Relaxed structures from a DFT study of the gas-phase reaction Hf(CH3O)3Cp + cyclo[CH2SiH2CH2SiH2] → Hf(CH2SiH2CH2SiH2(cyclo[CHCHCHCHCH]))(CH3O)3; second reactant: a molecular model of a carbosilane ring of two Si, surface modeled: a low-k organosilicate

They can include metastable forms and fragments. Learned potentials proposed many of the starting structures.

A free molecule (10 C, 22 H, 1 Hf, 3 O and 2 Si atoms, singlet), relaxed in ωB97X-D3(BJ):
38
pbc="F F F"
Hf 1.135 0.347 1.393
C -0.24 -1.404 1.605
H -1.302 -1.107 1.614
H -0.016 -1.864 2.585
Si 0.055 -2.647 0.269
H -0.592 -3.968 0.538
H 1.521 -2.922 0.155
C -0.593 -2.039 -1.379
H -0.377 -2.785 -2.159
H -0.074 -1.108 -1.654
Si -2.419 -1.689 -1.342
H -3.153 -2.456 -2.388
H -3.029 -2.052 -0.032
C -2.779 0.16 -1.638
H -3.873 0.267 -1.548
C -1.966 0.954 -0.674
H -2.138 0.985 0.403
C -0.971 1.586 -1.353
H -0.189 2.21 -0.915
C -1.112 1.301 -2.778
H -0.448 1.678 -3.561
C -2.194 0.502 -2.965
H -2.565 0.115 -3.916
C 2.446 0.119 -1.646
H 3.424 0.628 -1.703
H 1.776 0.567 -2.402
H 2.593 -0.945 -1.902
O 1.897 0.242 -0.371
C 3.549 -0.082 3.619
H 3.607 0.794 4.288
H 4.506 -0.166 3.074
H 3.429 -0.985 4.243
O 2.481 0.042 2.73
C -0.498 3.184 1.968
H 0.238 3.995 2.113
H -1.132 3.443 1.101
H -1.141 3.141 2.864
O 0.142 1.961 1.764
